Relaxed structures: Pnma BaCu2S2(100) on P4/nmm LaOCl(001)

2 cells of BaCu2S2(100) on 5 of LaOCl(001), with [010] along [100]; the film is strained by +2.4% and −0.7% in the plane and −0.8% along its normal. The learned potential PET-MAD placed the film on the substrate, for up to three pairs of terminations. DFT then relaxed up to 6 Å on each side of the interface, with the rest of the substrate held and the rest of the film rigid, and the same atoms of each slab alone.

The interface (20 Ba, 30 Cl, 40 Cu, 30 La, 30 O and 40 S atoms), relaxed in r2SCAN+rVV10:
190
Lattice="4.0991 0 0 0 20.4956 0 0 0 56" pbc="T T F"
Cl 2.048 0.003 6.62
Cl 2.048 4.102 6.62
Cl 2.048 8.201 6.62
Cl 2.048 12.3 6.62
Cl 2.048 16.399 6.62
La 0.003 2.049 8.034
La 0.003 6.148 8.034
La 0.003 10.247 8.034
La 0.003 14.347 8.034
La 0.003 18.446 8.034
O 0.005 0.001 9.248
O 2.054 2.05 9.245
O 0.005 4.1 9.248
O 2.054 6.149 9.245
O 0.005 8.199 9.248
O 2.054 10.248 9.245
O 0.005 12.298 9.248
O 2.054 14.347 9.245
O 0.005 16.397 9.248
O 2.054 18.446 9.245
La 2.052 0.002 10.455
La 2.052 4.101 10.455
La 2.052 8.2 10.455
La 2.052 12.299 10.455
La 2.052 16.398 10.455
Cl 0 2.05 11.808
Cl 0 6.149 11.808
Cl 0 10.248 11.808
Cl 0 14.347 11.808
Cl 0 18.446 11.808
Cl 2.05 0 13.611
Cl 2.05 4.099 13.611
Cl 2.05 8.198 13.611
Cl 2.05 12.297 13.611
Cl 2.05 16.396 13.611
La 0 2.05 14.942
La 0 6.149 14.942
La 0 10.248 14.942
La 0 14.347 14.942
La 0 18.446 14.942
O 0 0 16.154
O 2.05 2.05 16.154
O 0 4.099 16.154
O 2.05 6.149 16.154
O 0 8.198 16.154
O 2.05 10.248 16.154
O 0 12.297 16.154
O 2.05 14.347 16.154
O 0 16.396 16.154
O 2.05 18.446 16.154
La 2.05 0 17.366
La 2.05 4.099 17.366
La 2.05 8.198 17.366
La 2.05 12.297 17.366
La 2.05 16.396 17.366
Cl 0 2.05 18.697
Cl 0 6.149 18.697
Cl 0 10.248 18.697
Cl 0 14.347 18.697
Cl 0 18.446 18.697
Cl 2.05 0 20.5
Cl 2.05 4.099 20.5
Cl 2.05 8.198 20.5
Cl 2.05 12.297 20.5
Cl 2.05 16.396 20.5
La 0.001 18.431 21.705
La 0.001 2.08 21.785
La 0.001 6.084 21.876
La 0.002 10.259 21.918
La 0.002 14.308 21.94
O 0.001 20.465 22.843
O 2.051 18.435 22.936
O 2.051 2.076 22.953
O 0.001 8.151 23.045
O 0.002 16.398 23.003
O 0.001 4.087 23.131
O 2.051 6.094 23.123
O 2.051 10.235 23.112
O 2.051 14.34 23.205
O 0.002 12.313 23.256
La 2.051 20.484 24.071
La 2.051 8.133 24.24
La 2.052 16.496 24.204
La 2.051 3.978 24.37
La 2.051 12.28 24.478
Cl 0.002 1.794 25.303
Cl 0.002 9.98 25.618
Cl 0 18.782 25.654
Cl 0.002 6.134 25.848
Cl 0.005 15.359 26.069
S 2.058 12.804 27.41
S 2.053 2.931 27.618
Ba 0.004 0.796 28.314
Ba 0.009 10.887 28.517
Ba 2.056 15.897 28.534
Ba 2.058 5.737 28.631
S 0.007 18.175 29.308
S 0.008 7.948 29.369
Cu 2.064 13.056 29.84
Cu 2.05 2.865 29.949
Cu 2.056 18.991 30.015
Cu 2.058 8.706 30.233
S 0.009 14.291 30.448
S 0.006 4.117 30.589
S 2.056 0.699 30.865
S 2.057 10.956 30.962
Cu 0.007 16.59 31.155
Cu 0.008 6.353 31.258
Cu 0.001 1.94 31.489
Cu 0.008 12.199 31.527
S 2.057 17.263 32.141
S 2.057 7.06 32.167
Ba 0.007 9.262 32.917
Ba 0.007 19.496 32.851
Ba 2.056 4.143 33.118
Ba 2.057 14.39 33.093
S 0.007 1.93 33.874
S 0.007 12.178 33.874
Cu 2.058 7.002 34.528
Cu 2.058 17.249 34.528
Cu 2.055 1.149 34.766
Cu 2.055 11.396 34.766
S 0.008 5.787 35.091
S 0.008 16.035 35.091
S 2.054 9.175 35.475
S 2.054 19.423 35.475
Cu 0.007 3.567 35.8
Cu 0.007 13.815 35.8
Cu 0.006 7.961 36.037
Cu 0.006 18.209 36.037
S 2.056 2.785 36.688
S 2.056 13.033 36.688
Ba 0.007 0.585 37.465
Ba 0.007 10.833 37.465
Ba 2.057 5.71 37.658
Ba 2.057 15.958 37.658
S 0.005 7.91 38.434
S 0.005 18.158 38.434
Cu 2.053 2.836 39.081
Cu 2.053 13.084 39.081
Cu 2.057 8.693 39.322
Cu 2.057 18.941 39.322
S 0.006 4.053 39.65
S 0.006 14.301 39.65
S 2.058 0.665 40.031
S 2.058 10.913 40.031
Cu 0.006 6.276 40.356
Cu 0.006 16.523 40.356
Cu 0.006 1.876 40.595
Cu 0.006 12.124 40.595
S 2.056 7.056 41.249
S 2.056 17.304 41.249
Ba 0.006 9.255 42.029
Ba 0.006 19.503 42.029
Ba 2.055 4.129 42.209
Ba 2.055 14.377 42.209
S 0.007 1.93 42.991
S 0.007 12.178 42.991
Cu 2.058 7.002 43.645
Cu 2.058 17.249 43.645
Cu 2.055 1.149 43.883
Cu 2.055 11.396 43.883
S 0.008 5.787 44.208
S 0.008 16.035 44.208
S 2.054 9.175 44.592
S 2.054 19.423 44.592
Cu 0.006 3.559 44.895
Cu 0.006 13.807 44.895
Cu 0.002 7.975 45.154
Cu 0.002 18.222 45.154
S 2.056 2.81 45.748
S 2.056 13.057 45.748
Ba 0.005 0.642 46.533
Ba 0.005 10.89 46.533
Ba 2.054 5.689 46.675
Ba 2.054 15.937 46.675
S 0.006 7.991 47.738
S 0.006 18.239 47.738
Cu 2.051 2.911 48.197
Cu 2.051 13.159 48.197
Cu 2.059 8.888 48.356
Cu 2.059 19.135 48.356
S 0.008 4.071 48.761
S 0.008 14.319 48.761
Cu 0 6.212 48.971
Cu 0 16.46 48.971
S 2.058 0.759 49.153
S 2.058 11.007 49.153
Cu 0.007 1.781 49.379
Cu 0.007 12.029 49.379

The strained slab of Pnma BaCu2S2(100) alone (20 Ba, 40 Cu and 40 S atoms), relaxed in r2SCAN+rVV10:
100
Lattice="4.0991 0 0 0 20.4956 0 0 0 35.84" pbc="T T F"
S 2.033 2.716 7.066
S 2.037 12.965 7.064
Ba 4.079 0.695 7.764
Ba 4.084 10.945 7.762
Ba 2.072 5.529 8.098
Ba 2.07 15.778 8.097
S 0.019 7.856 8.604
S 0.018 18.103 8.604
Cu 1.983 2.68 9.376
Cu 1.991 12.93 9.374
Cu 2.065 8.64 9.474
Cu 2.064 18.886 9.476
S 0.02 4.039 10.022
S 0.017 14.285 10.02
S 2.06 0.579 10.343
S 2.062 10.828 10.342
Cu 0.02 6.329 10.626
Cu 0.018 16.574 10.627
Cu 4.055 1.872 10.906
Cu 4.072 12.117 10.905
S 2.069 7.009 11.527
S 2.067 17.256 11.527
Ba 0.016 9.213 12.3
Ba 0.015 19.46 12.3
Ba 2.057 4.099 12.528
Ba 2.058 14.346 12.527
S 0.012 1.884 13.277
S 0.012 12.132 13.277
Cu 2.063 6.956 13.931
Cu 2.063 17.203 13.931
Cu 2.06 1.103 14.169
Cu 2.06 11.35 14.169
S 0.013 5.741 14.494
S 0.013 15.989 14.494
S 2.059 9.129 14.878
S 2.059 19.377 14.878
Cu 0.011 3.522 15.203
Cu 0.011 13.769 15.203
Cu 0.011 7.915 15.44
Cu 0.011 18.163 15.44
S 2.061 2.739 16.091
S 2.061 12.987 16.091
Ba 0.012 0.539 16.868
Ba 0.012 10.787 16.868
Ba 2.062 5.665 17.061
Ba 2.062 15.912 17.061
S 0.01 7.864 17.837
S 0.01 18.112 17.837
Cu 2.058 2.79 18.485
Cu 2.058 13.038 18.485
Cu 2.062 8.647 18.725
Cu 2.062 18.895 18.725
S 0.011 4.007 19.053
S 0.011 14.255 19.053
S 2.063 0.62 19.433
S 2.063 10.867 19.433
Cu 0.011 6.229 19.759
Cu 0.011 16.477 19.759
Cu 0.011 1.83 19.998
Cu 0.011 12.078 19.998
S 2.061 7.01 20.652
S 2.061 17.258 20.652
Ba 0.011 9.209 21.433
Ba 0.011 19.456 21.433
Ba 2.06 4.083 21.612
Ba 2.06 14.331 21.612
S 0.012 1.884 22.394
S 0.012 12.132 22.394
Cu 2.063 6.956 23.048
Cu 2.063 17.203 23.048
Cu 2.06 1.103 23.286
Cu 2.06 11.35 23.286
S 0.013 5.741 23.611
S 0.013 15.989 23.611
S 2.059 9.129 23.995
S 2.059 19.377 23.995
Cu 0.011 3.513 24.298
Cu 0.011 13.761 24.298
Cu 0.007 7.929 24.557
Cu 0.007 18.176 24.557
S 2.061 2.764 25.151
S 2.061 13.011 25.151
Ba 0.01 0.596 25.936
Ba 0.01 10.844 25.936
Ba 2.059 5.643 26.078
Ba 2.059 15.891 26.078
S 0.011 7.945 27.141
S 0.011 18.193 27.141
Cu 2.056 2.865 27.6
Cu 2.056 13.113 27.6
Cu 2.064 8.842 27.759
Cu 2.064 19.089 27.759
S 0.013 4.025 28.164
S 0.013 14.273 28.164
Cu 0.005 6.166 28.374
Cu 0.005 16.414 28.374
S 2.063 0.713 28.556
S 2.063 10.961 28.556
Cu 0.011 1.735 28.782
Cu 0.011 11.983 28.782

The interface (20 Ba, 30 Cl, 40 Cu, 30 La, 30 O and 40 S atoms), relaxed in r2SCAN+rVV10:
190
Lattice="4.0991 0 0 0 20.4956 0 0 0 56" pbc="T T F"
Cl 2.048 0.003 6.541
Cl 2.048 4.102 6.541
Cl 2.048 8.201 6.541
Cl 2.048 12.3 6.541
Cl 2.048 16.399 6.541
La 0.003 2.049 7.954
La 0.003 6.148 7.954
La 0.003 10.247 7.954
La 0.003 14.347 7.954
La 0.003 18.446 7.954
O 0.005 0.001 9.169
O 2.054 2.05 9.166
O 0.005 4.1 9.169
O 2.054 6.149 9.166
O 0.005 8.199 9.169
O 2.054 10.248 9.166
O 0.005 12.298 9.169
O 2.054 14.347 9.166
O 0.005 16.397 9.169
O 2.054 18.446 9.166
La 2.052 0.002 10.376
La 2.052 4.101 10.376
La 2.052 8.2 10.376
La 2.052 12.299 10.376
La 2.052 16.398 10.376
Cl 0 2.05 11.729
Cl 0 6.149 11.729
Cl 0 10.248 11.729
Cl 0 14.347 11.729
Cl 0 18.446 11.729
Cl 2.05 0 13.531
Cl 2.05 4.099 13.531
Cl 2.05 8.198 13.531
Cl 2.05 12.297 13.531
Cl 2.05 16.396 13.531
La 0 2.05 14.862
La 0 6.149 14.862
La 0 10.248 14.862
La 0 14.347 14.862
La 0 18.446 14.862
O 0 0 16.075
O 2.05 2.05 16.075
O 0 4.099 16.075
O 2.05 6.149 16.075
O 0 8.198 16.075
O 2.05 10.248 16.075
O 0 12.297 16.075
O 2.05 14.347 16.075
O 0 16.396 16.075
O 2.05 18.446 16.075
La 2.05 0 17.287
La 2.05 4.099 17.287
La 2.05 8.198 17.287
La 2.05 12.297 17.287
La 2.05 16.396 17.287
Cl 0 2.05 18.618
Cl 0 6.149 18.618
Cl 0 10.248 18.618
Cl 0 14.347 18.618
Cl 0 18.446 18.618
Cl 2.05 0 20.421
Cl 2.05 4.099 20.421
Cl 2.05 8.198 20.421
Cl 2.05 12.297 20.421
Cl 2.05 16.396 20.421
La 0 10.266 21.697
La 4.099 14.374 21.735
La 4.099 2.041 21.797
La 4.098 6.139 21.754
La 4.099 18.408 21.801
O 2.048 6.134 22.946
O 4.098 8.213 22.922
O 2.049 10.243 22.929
O 4.099 12.295 22.874
O 2.049 14.359 22.934
O 4.099 0.012 22.999
O 2.049 2.059 23.048
O 4.098 4.083 23.044
O 4.099 16.373 23.003
O 2.049 18.435 22.988
La 2.049 8.227 24.121
La 2.049 12.326 24.105
La 2.049 4.13 24.233
La 2.049 20.456 24.201
La 2.049 16.332 24.269
Cl 4.096 6.285 25.377
Cl 4.099 18.403 25.421
Cl 0.001 10.377 25.472
Cl 4.097 14.172 25.454
Cl 4.097 1.945 25.747
Cu 4.087 17.191 27.617
S 2.039 16.027 27.703
Cu 4.086 6.636 27.774
Cu 4.086 10.917 27.781
Cu 4.087 0.926 27.878
S 2.037 5.474 28.086
Cu 2.035 13.765 28.355
S 4.083 8.836 28.588
S 4.085 19.334 28.62
Cu 2.035 3.352 28.872
Cu 2.034 7.688 28.944
S 4.085 12.812 28.894
Cu 2.036 18.031 28.911
S 4.085 2.54 29.49
Ba 2.035 10.616 30.327
Ba 4.085 15.651 30.379
Ba 2.035 0.303 30.461
Ba 4.085 5.476 30.619
S 2.035 17.815 31.332
S 2.035 7.683 31.416
Cu 4.083 2.541 31.966
Cu 4.084 8.406 32.21
Cu 4.085 18.582 32.206
Cu 4.082 12.831 32.257
S 2.034 3.752 32.548
S 2.034 14 32.548
S 4.086 0.364 32.929
S 4.086 10.612 32.929
Cu 2.034 5.974 33.255
Cu 2.034 16.222 33.255
Cu 2.034 1.575 33.493
Cu 2.034 11.823 33.493
S 4.085 6.755 34.147
S 4.085 17.003 34.147
Ba 2.034 8.954 34.928
Ba 2.034 19.201 34.928
Ba 4.083 3.828 35.108
Ba 4.083 14.076 35.108
S 2.036 1.629 35.89
S 2.036 11.877 35.89
Cu 4.086 6.701 36.543
Cu 4.086 16.948 36.543
Cu 4.083 0.848 36.782
Cu 4.083 11.095 36.782
S 2.036 5.486 37.106
S 2.036 15.734 37.106
S 4.082 8.874 37.491
S 4.082 19.122 37.491
Cu 2.035 3.267 37.815
Cu 2.035 13.514 37.815
Cu 2.034 7.66 38.053
Cu 2.034 17.908 38.053
S 4.084 2.484 38.703
S 4.084 12.732 38.703
Ba 2.035 0.284 39.48
Ba 2.035 10.532 39.48
Ba 4.085 5.41 39.673
Ba 4.085 15.657 39.673
S 2.033 7.609 40.449
S 2.033 17.857 40.449
Cu 4.081 2.535 41.097
Cu 4.081 12.783 41.097
Cu 4.085 8.392 41.338
Cu 4.085 18.64 41.338
S 2.034 3.752 41.665
S 2.034 14 41.665
S 4.086 0.364 42.046
S 4.086 10.612 42.046
Cu 2.034 5.974 42.371
Cu 2.034 16.222 42.371
Cu 2.034 1.575 42.611
Cu 2.034 11.823 42.611
S 4.085 6.755 43.264
S 4.085 17.003 43.264
Ba 2.034 8.954 44.045
Ba 2.034 19.201 44.045
Ba 4.084 3.834 44.245
Ba 4.084 14.082 44.245
S 2.037 1.635 44.999
S 2.037 11.882 44.999
Cu 4.068 6.698 45.626
Cu 4.068 16.946 45.626
Cu 4.086 0.94 45.888
Cu 4.086 11.188 45.888
S 2.037 5.454 46.208
S 2.037 15.702 46.208
S 4.083 8.894 46.514
S 4.083 19.142 46.514
Cu 2.033 3.266 47.042
Cu 2.033 13.513 47.042
Cu 2.003 7.58 47.183
Cu 2.003 17.828 47.183
S 4.084 2.472 47.912
S 4.084 12.72 47.912
Ba 2.037 0.165 48.444
Ba 2.037 10.412 48.444
Ba 4.072 5.578 48.789
Ba 4.072 15.826 48.789
S 2.023 7.593 49.495
S 2.023 17.841 49.495

The strained slab of Pnma BaCu2S2(100) alone (20 Ba, 40 Cu and 40 S atoms), relaxed in r2SCAN+rVV10:
100
Lattice="4.0991 0 0 0 20.4956 0 0 0 35.84" pbc="T T F"
Cu 4.08 6.59 7.037
Cu 4.08 16.838 7.037
S 2.03 5.573 7.264
S 2.03 15.821 7.264
Cu 4.08 0.765 7.449
Cu 4.08 11.013 7.449
S 4.079 8.873 7.695
S 4.079 19.121 7.695
Cu 2.03 3.437 8.062
Cu 2.03 13.685 8.062
Cu 2.029 7.719 8.202
Cu 2.029 17.967 8.202
S 4.08 2.566 8.668
S 4.08 12.814 8.668
Ba 2.03 0.247 9.733
Ba 2.03 10.495 9.733
Ba 4.08 5.46 9.866
Ba 4.08 15.708 9.866
S 2.03 7.624 10.688
S 2.03 17.872 10.688
Cu 4.077 2.53 11.264
Cu 4.077 12.777 11.264
Cu 4.08 8.365 11.539
Cu 4.08 18.613 11.539
S 2.029 3.738 11.841
S 2.029 13.986 11.841
S 4.081 0.351 12.221
S 4.081 10.599 12.221
Cu 2.03 5.961 12.547
Cu 2.03 16.209 12.547
Cu 2.029 1.561 12.786
Cu 2.029 11.809 12.786
S 4.08 6.741 13.44
S 4.08 16.989 13.44
Ba 2.029 8.94 14.22
Ba 2.029 19.188 14.22
Ba 4.078 3.815 14.4
Ba 4.078 14.062 14.4
S 2.031 1.615 15.182
S 2.031 11.863 15.182
Cu 4.081 6.687 15.836
Cu 4.081 16.935 15.836
Cu 4.078 0.834 16.074
Cu 4.078 11.082 16.074
S 2.031 5.473 16.398
S 2.031 15.72 16.398
S 4.077 8.861 16.783
S 4.077 19.108 16.783
Cu 2.03 3.253 17.108
Cu 2.03 13.501 17.108
Cu 2.029 7.646 17.345
Cu 2.029 17.894 17.345
S 4.079 2.471 17.996
S 4.079 12.718 17.996
Ba 2.03 0.27 18.773
Ba 2.03 10.518 18.773
Ba 4.08 5.396 18.966
Ba 4.08 15.644 18.966
S 2.028 7.596 19.742
S 2.028 17.843 19.742
Cu 4.076 2.521 20.389
Cu 4.076 12.769 20.389
Cu 4.08 8.378 20.63
Cu 4.08 18.626 20.63
S 2.029 3.738 20.958
S 2.029 13.986 20.958
S 4.081 0.351 21.338
S 4.081 10.599 21.338
Cu 2.03 5.961 21.664
Cu 2.03 16.209 21.664
Cu 2.029 1.561 21.903
Cu 2.029 11.809 21.903
S 4.08 6.741 22.557
S 4.08 16.989 22.557
Ba 2.029 8.94 23.337
Ba 2.029 19.188 23.337
Ba 4.079 3.82 23.538
Ba 4.079 14.068 23.538
S 2.032 1.621 24.292
S 2.032 11.869 24.292
Cu 4.063 6.684 24.918
Cu 4.063 16.932 24.918
Cu 4.081 0.926 25.18
Cu 4.081 11.174 25.18
S 2.032 5.44 25.5
S 2.032 15.688 25.5
S 4.078 8.88 25.807
S 4.078 19.128 25.807
Cu 2.028 3.252 26.335
Cu 2.028 13.5 26.335
Cu 1.998 7.566 26.476
Cu 1.998 17.814 26.476
S 4.079 2.458 27.204
S 4.079 12.706 27.204
Ba 2.032 0.151 27.736
Ba 2.032 10.399 27.736
Ba 4.067 5.565 28.082
Ba 4.067 15.813 28.082
S 2.018 7.58 28.788
S 2.018 17.827 28.788

The interface (20 Ba, 30 Cl, 40 Cu, 30 La, 30 O and 40 S atoms), relaxed in r2SCAN+rVV10:
190
Lattice="4.0991 0 0 0 20.4956 0 0 0 57.6" pbc="T T F"
Cl 2.048 0.003 7.11
Cl 2.048 4.102 7.11
Cl 2.048 8.201 7.11
Cl 2.048 12.3 7.11
Cl 2.048 16.399 7.11
La 0.003 2.049 8.523
La 0.003 6.148 8.523
La 0.003 10.247 8.523
La 0.003 14.347 8.523
La 0.003 18.446 8.523
O 0.005 0.001 9.738
O 2.054 2.05 9.734
O 0.005 4.1 9.738
O 2.054 6.149 9.734
O 0.005 8.199 9.738
O 2.054 10.248 9.734
O 0.005 12.298 9.738
O 2.054 14.347 9.734
O 0.005 16.397 9.738
O 2.054 18.446 9.734
La 2.052 0.002 10.945
La 2.052 4.101 10.945
La 2.052 8.2 10.945
La 2.052 12.299 10.945
La 2.052 16.398 10.945
Cl 0 2.05 12.298
Cl 0 6.149 12.298
Cl 0 10.248 12.298
Cl 0 14.347 12.298
Cl 0 18.446 12.298
Cl 2.05 0 14.1
Cl 2.05 4.099 14.1
Cl 2.05 8.198 14.1
Cl 2.05 12.297 14.1
Cl 2.05 16.396 14.1
La 0 2.05 15.431
La 0 6.149 15.431
La 0 10.248 15.431
La 0 14.347 15.431
La 0 18.446 15.431
O 0 0 16.644
O 2.05 2.05 16.644
O 0 4.099 16.644
O 2.05 6.149 16.644
O 0 8.198 16.644
O 2.05 10.248 16.644
O 0 12.297 16.644
O 2.05 14.347 16.644
O 0 16.396 16.644
O 2.05 18.446 16.644
La 2.05 0 17.856
La 2.05 4.099 17.856
La 2.05 8.198 17.856
La 2.05 12.297 17.856
La 2.05 16.396 17.856
Cl 0 2.05 19.187
Cl 0 6.149 19.187
Cl 0 10.248 19.187
Cl 0 14.347 19.187
Cl 0 18.446 19.187
Cl 2.05 0 20.989
Cl 2.05 4.099 20.989
Cl 2.05 8.198 20.989
Cl 2.05 12.297 20.989
Cl 2.05 16.396 20.989
La 0.001 2.031 22.273
La 0.001 6.17 22.285
La 0.001 10.233 22.287
La 0.001 14.4 22.418
La 0.001 18.423 22.408
O 0.001 0.029 23.522
O 2.051 2.057 23.518
O 0.001 4.101 23.451
O 2.051 6.174 23.492
O 2.05 10.204 23.51
O 0.001 12.264 23.487
O 0.001 8.19 23.556
O 2.051 14.364 23.61
O 2.051 18.455 23.607
O 0.001 16.427 23.725
La 2.051 4.12 24.641
La 2.05 12.232 24.694
La 2.051 0.026 24.754
La 2.05 8.191 24.759
La 2.051 16.455 24.971
Cl 0.001 14.098 26.027
Cl 0.003 6.004 26.061
Cl 0.001 2.2 26.204
Cl 0.001 10.246 26.169
Cl 0.003 18.788 26.171
S 2.056 16.608 28.155
Ba 0.009 4.069 28.821
Cu 0.006 17.609 28.763
Ba 0.008 14.458 28.975
S 2.058 6.267 29.145
Cu 0.008 7.19 29.44
Cu 0.009 0.756 30.047
S 2.058 1.901 30.147
Cu 0.008 11.138 30.073
S 2.058 12.25 30.178
S 0.009 19.034 30.556
S 0.009 8.994 30.766
Cu 2.059 20.141 31.103
Cu 2.059 9.992 31.233
Cu 2.059 3.897 31.333
Cu 2.059 14.119 31.513
S 0.009 4.695 31.975
S 0.009 15.013 31.996
Ba 2.059 7.038 32.43
Ba 2.059 17.337 32.479
Ba 0.009 1.792 33.008
Ba 0.009 12.003 33.067
S 2.058 9.868 33.724
S 2.058 20.117 33.653
Cu 0.012 4.716 34.313
Cu 0.012 14.964 34.313
Cu 0.009 9.111 34.551
Cu 0.009 19.359 34.551
S 2.06 3.502 34.875
S 2.06 13.75 34.875
S 0.008 6.89 35.26
S 0.008 17.138 35.26
Cu 2.059 1.282 35.584
Cu 2.059 11.53 35.584
Cu 2.058 5.676 35.822
Cu 2.058 15.923 35.822
S 0.009 0.5 36.473
S 0.009 10.748 36.473
Ba 2.059 8.547 37.25
Ba 2.059 18.795 37.25
Ba 0.011 3.425 37.443
Ba 0.011 13.673 37.443
S 2.058 5.625 38.219
S 2.058 15.873 38.219
Cu 0.006 0.55 38.866
Cu 0.006 10.798 38.866
Cu 0.01 6.408 39.107
Cu 0.01 16.655 39.107
S 2.058 1.767 39.434
S 2.058 12.015 39.434
S 0.012 8.628 39.815
S 0.012 18.876 39.815
Cu 2.059 3.99 40.141
Cu 2.059 14.238 40.141
Cu 2.058 9.838 40.38
Cu 2.058 20.086 40.38
S 0.01 4.771 41.034
S 0.01 15.018 41.034
Ba 2.059 6.969 41.814
Ba 2.059 17.217 41.814
Ba 0.008 1.844 41.994
Ba 0.008 12.092 41.994
S 2.06 9.892 42.776
S 2.06 20.14 42.776
Cu 0.012 4.716 43.43
Cu 0.012 14.964 43.43
Cu 0.009 9.111 43.668
Cu 0.009 19.359 43.668
S 2.06 3.502 43.992
S 2.06 13.75 43.992
S 0.008 6.89 44.377
S 0.008 17.138 44.377
Cu 2.059 1.282 44.701
Cu 2.059 11.53 44.701
Cu 2.058 5.676 44.939
Cu 2.058 15.923 44.939
S 0.01 0.5 45.533
S 0.01 10.748 45.533
Ba 2.058 8.599 46.173
Ba 2.058 18.847 46.173
Ba 0.009 3.34 46.798
Ba 0.009 13.587 46.798
S 2.057 5.683 47.273
S 2.057 15.93 47.273
Cu 0.006 0.45 47.943
Cu 0.008 6.482 47.9
Cu 0.006 10.698 47.943
Cu 0.008 16.73 47.9
S 2.057 1.466 48.471
S 2.057 11.713 48.471
S 0.01 8.445 49.093
S 0.01 18.693 49.093
Cu 2.059 9.566 49.157
Cu 2.059 19.814 49.157
Cu 2.059 3.239 49.825
Cu 2.059 13.487 49.825
S 0.01 4.195 50.222
S 0.01 14.442 50.222
Ba 2.058 6.351 50.414
Ba 2.058 16.599 50.414

The strained slab of Pnma BaCu2S2(100) alone (20 Ba, 40 Cu and 40 S atoms), relaxed in r2SCAN+rVV10:
100
Lattice="4.0991 0 0 0 20.4956 0 0 0 35.84" pbc="T T F"
Ba 0.014 4.058 7.177
Ba 0.013 14.333 7.208
S 2.063 6.222 7.419
S 2.063 16.503 7.389
Cu 0.013 17.431 7.748
Cu 0.013 7.148 7.778
Cu 0.013 0.858 8.442
S 2.063 1.96 8.465
Cu 0.014 11.098 8.451
S 2.063 12.205 8.478
S 0.014 8.948 9.115
S 0.013 19.208 9.113
Cu 2.063 9.986 9.612
Cu 2.063 20.247 9.611
Cu 2.063 3.945 9.655
Cu 2.063 14.167 9.702
S 0.013 4.72 10.309
S 0.014 14.97 10.316
Ba 2.063 7.062 10.812
Ba 2.063 17.319 10.796
Ba 0.014 1.828 11.411
Ba 0.014 12.068 11.419
S 2.063 9.906 12.062
S 2.063 20.158 12.06
Cu 0.016 4.759 12.667
Cu 0.016 15.007 12.667
Cu 0.013 9.154 12.905
Cu 0.013 19.401 12.905
S 2.064 3.545 13.229
S 2.064 13.792 13.229
S 0.012 6.933 13.614
S 0.012 17.18 13.614
Cu 2.063 1.325 13.938
Cu 2.063 11.573 13.938
Cu 2.063 5.718 14.176
Cu 2.063 15.966 14.176
S 0.014 0.543 14.827
S 0.014 10.79 14.827
Ba 2.064 8.59 15.604
Ba 2.064 18.838 15.604
Ba 0.015 3.468 15.797
Ba 0.015 13.716 15.797
S 2.062 5.668 16.573
S 2.062 15.915 16.573
Cu 0.011 0.593 17.22
Cu 0.011 10.841 17.22
Cu 0.015 6.45 17.461
Cu 0.015 16.698 17.461
S 2.062 1.81 17.788
S 2.062 12.058 17.788
S 0.016 8.671 18.169
S 0.016 18.918 18.169
Cu 2.063 4.033 18.495
Cu 2.063 14.281 18.495
Cu 2.063 9.881 18.734
Cu 2.063 20.129 18.734
S 0.014 4.813 19.388
S 0.014 15.061 19.388
Ba 2.063 7.012 20.168
Ba 2.063 17.26 20.168
Ba 0.012 1.887 20.348
Ba 0.012 12.134 20.348
S 2.064 9.935 21.13
S 2.064 20.183 21.13
Cu 0.016 4.759 21.784
Cu 0.016 15.007 21.784
Cu 0.013 9.154 22.022
Cu 0.013 19.401 22.022
S 2.064 3.545 22.347
S 2.064 13.792 22.347
S 0.012 6.933 22.731
S 0.012 17.18 22.731
Cu 2.063 1.325 23.055
Cu 2.063 11.573 23.055
Cu 2.063 5.718 23.293
Cu 2.063 15.966 23.293
S 0.014 0.543 23.887
S 0.014 10.791 23.887
Ba 2.062 8.642 24.527
Ba 2.062 18.89 24.527
Ba 0.013 3.382 25.152
Ba 0.013 13.63 25.152
S 2.061 5.725 25.627
S 2.061 15.973 25.627
Cu 0.01 0.493 26.297
Cu 0.012 6.524 26.254
Cu 0.01 10.741 26.297
Cu 0.012 16.772 26.254
S 2.062 1.508 26.825
S 2.062 11.756 26.825
S 0.014 8.488 27.447
S 0.014 18.735 27.447
Cu 2.064 9.609 27.511
Cu 2.064 19.857 27.511
Cu 2.063 3.281 28.179
Cu 2.063 13.529 28.179
S 0.014 4.237 28.576
S 0.014 14.485 28.576
Ba 2.062 6.393 28.768
Ba 2.062 16.641 28.768
